Relaxed structures: Ni5GaSe2

Biaxial strain was applied to Ni5GaSe2 in the (001) plane. Positive strain is tensile. Indices refer to the conventional cell of the ordered crystal (I4/mmm). The atoms and the rest of the lattice relaxed, so that the only stress is the imposed one.

Ni5GaSe2 (I4/mmm), relaxed in rVV10:
{"group": "I4/mmm", "cell": {"a": 3.626, "c": 18.456}, "sites": [["Ga", "2b", 0, 0, 0.5], ["Ni", "2a", 0, 0, 0], ["Ni", "8g", 0, 0.5, 0.0977], ["Se", "4e", 0, 0, 0.1788]]}

Ni5GaSe2 (I4/mmm), -1% biaxial strain in the (001) plane, relaxed in r2SCAN+rVV10:
{"group": "I4/mmm", "cell": {"a": 3.513, "c": 18.489}, "sites": [["Ga", "2b", 0, 0, 0.5], ["Ni", "2a", 0, 0, 0], ["Ni", "8g", 0, 0.5, 0.0964], ["Se", "4e", 0, 0, 0.1768]]}

Ni5GaSe2 (I4/mmm), -1% biaxial strain in the (001) plane, relaxed in rVV10:
{"group": "I4/mmm", "cell": {"a": 3.59, "c": 18.653}, "sites": [["Ga", "2b", 0, 0, 0.5], ["Ni", "2a", 0, 0, 0], ["Ni", "8g", 0, 0.5, 0.0978], ["Se", "4e", 0, 0, 0.179]]}

Ni5GaSe2 (I4/mmm), -2% biaxial strain in the (001) plane, relaxed in r2SCAN+rVV10:
{"group": "I4/mmm", "cell": {"a": 3.478, "c": 18.676}, "sites": [["Ga", "2b", 0, 0, 0.5], ["Ni", "2a", 0, 0, 0], ["Ni", "8g", 0, 0.5, 0.0965], ["Se", "4e", 0, 0, 0.177]]}

Ni5GaSe2 (I4/mmm), -2% biaxial strain in the (001) plane, relaxed in rVV10:
{"group": "I4/mmm", "cell": {"a": 3.554, "c": 18.843}, "sites": [["Ga", "2b", 0, 0, 0.5], ["Ni", "2a", 0, 0, 0], ["Ni", "8g", 0, 0.5, 0.0979], ["Se", "4e", 0, 0, 0.1791]]}

Ni5GaSe2 (I4/mmm), -3% biaxial strain in the (001) plane, relaxed in r2SCAN+rVV10:
{"group": "I4/mmm", "cell": {"a": 3.443, "c": 18.861}, "sites": [["Ga", "2b", 0, 0, 0.5], ["Ni", "2a", 0, 0, 0], ["Ni", "8g", 0, 0.5, 0.0965], ["Se", "4e", 0, 0, 0.1771]]}

Ni5GaSe2 (I4/mmm), -3% biaxial strain in the (001) plane, relaxed in rVV10:
{"group": "I4/mmm", "cell": {"a": 3.517, "c": 19.034}, "sites": [["Ga", "2b", 0, 0, 0.5], ["Ni", "2a", 0, 0, 0], ["Ni", "8g", 0, 0.5, 0.0979], ["Se", "4e", 0, 0, 0.1792]]}

Ni5GaSe2 (I4/mmm), -3% biaxial strain in the (001) plane, other dimensions held, relaxed in r2SCAN+rVV10:
{"group": "I4/mmm", "cell": {"a": 3.443, "c": 18.302}, "sites": [["Ga", "2b", 0, 0, 0.5], ["Ni", "2a", 0, 0, 0], ["Ni", "8g", 0, 0.5, 0.0988], ["Se", "4e", 0, 0, 0.1813]]}

Ni5GaSe2 (I4/mmm), -3% biaxial strain in the (001) plane, other dimensions held, relaxed in rVV10:
{"group": "I4/mmm", "cell": {"a": 3.517, "c": 18.456}, "sites": [["Ga", "2b", 0, 0, 0.5], ["Ni", "2a", 0, 0, 0], ["Ni", "8g", 0, 0.5, 0.1], ["Se", "4e", 0, 0, 0.1833]]}
